Relaxed crystal structures

Ge2AsS2 (C2/m), relaxed in vdW-DF-cx:
{"group": "C2/m", "cell": {"a": 16.365, "b": 3.481, "c": 7.698, "beta": 84.33}, "sites": [["Ge", "4i", 0.0806, 0, 0.4324], ["Ge", "4i", 0.3257, 0, 0.0323], ["As", "4i", 0.2379, 0, 0.3972], ["S", "4i", 0.1039, 0, 0.8522], ["S", "4i", 0.4335, 0, 0.7674]]}

Ti2NS2 (P-3m1), relaxed in vdW-DF-cx:
{"group": "P-3m1", "cell": {"a": 3.146, "c": 8.404}, "sites": [["N", "1a", 0, 0, 0], ["Ti", "2d", "1/3", "2/3", 0.1382], ["S", "2d", "2/3", "1/3", 0.3219]]}

In2MoS2 (P63/mmc), relaxed in vdW-DF-cx:
{"group": "P6_3/mmc", "cell": {"a": 3.157, "c": 24.82}, "sites": [["Mo", "2c", "1/3", "2/3", 0.25], ["S", "4f", "2/3", "1/3", 0.1866], ["In", "4f", "1/3", "2/3", 0.059]]}

Ga2MoS2 (P63/mmc), relaxed in vdW-DF-cx:
{"group": "P6_3/mmc", "cell": {"a": 3.11, "c": 21.82}, "sites": [["Mo", "2c", "1/3", "2/3", 0.25], ["S", "4f", "2/3", "1/3", 0.1768], ["Ga", "4f", "1/3", "2/3", 0.0522]]}

Sn2MoS2 (P-6m2), relaxed in vdW-DF-cx:
{"group": "P-6m2", "cell": {"a": 3.171, "c": 12.402}, "sites": [["Mo", "1a", 0, 0, 0], ["S", "2h", "1/3", "2/3", 0.1264], ["Sn", "2g", 0, 0, 0.3795]]}

Sn2MoS2 (Amm2), relaxed in vdW-DF-cx:
{"group": "Amm2", "cell": {"a": 12.282, "b": 3.19, "c": 5.463}, "sites": [["Sn", "4c", 0.3782, 0, 0], ["Mo", "2a", 0, 0, 0.237], ["S", "4c", 0.1277, 0, 0.5708]]}

In2MoS2 (R-3m), relaxed in vdW-DF-cx:
{"group": "R-3m", "cell": {"a": 3.19, "c": 70.915}, "sites": [["In", "6c", 0, 0, 0.3524], ["In", "6c", 0, 0, 0.0583], ["S", "6c", 0, 0, 0.1017], ["Mo", "6c", 0, 0, 0.7904], ["S", "6c", 0, 0, 0.1457]]}

Sn2WS2 (P-6m2), relaxed in vdW-DF-cx:
{"group": "P-6m2", "cell": {"a": 3.173, "c": 12.793}, "sites": [["W", "1a", 0, 0, 0], ["S", "2h", "1/3", "2/3", 0.1229], ["Sn", "2h", "1/3", "2/3", 0.3833]]}

Sn2WS2 (P-6m2), relaxed in vdW-DF-cx:
{"group": "P-6m2", "cell": {"a": 3.171, "c": 12.463}, "sites": [["W", "1a", 0, 0, 0], ["S", "2h", "1/3", "2/3", 0.1264], ["Sn", "2i", "2/3", "1/3", 0.3802]]}

In2MoS2 (P63/mmc), relaxed in vdW-DF-cx:
{"group": "P6_3/mmc", "cell": {"a": 3.16, "c": 24.459}, "sites": [["Mo", "2b", 0, 0, 0.25], ["S", "4f", "2/3", "1/3", 0.1856], ["In", "4f", "1/3", "2/3", 0.0594]]}

In2MoS2 (P63/mmc), relaxed in rVV10:
{"group": "P6_3/mmc", "cell": {"a": 3.232, "c": 25.343}, "sites": [["Mo", "2b", 0, 0, 0.25], ["S", "4f", "2/3", "1/3", 0.1876], ["In", "4f", "1/3", "2/3", 0.061]]}
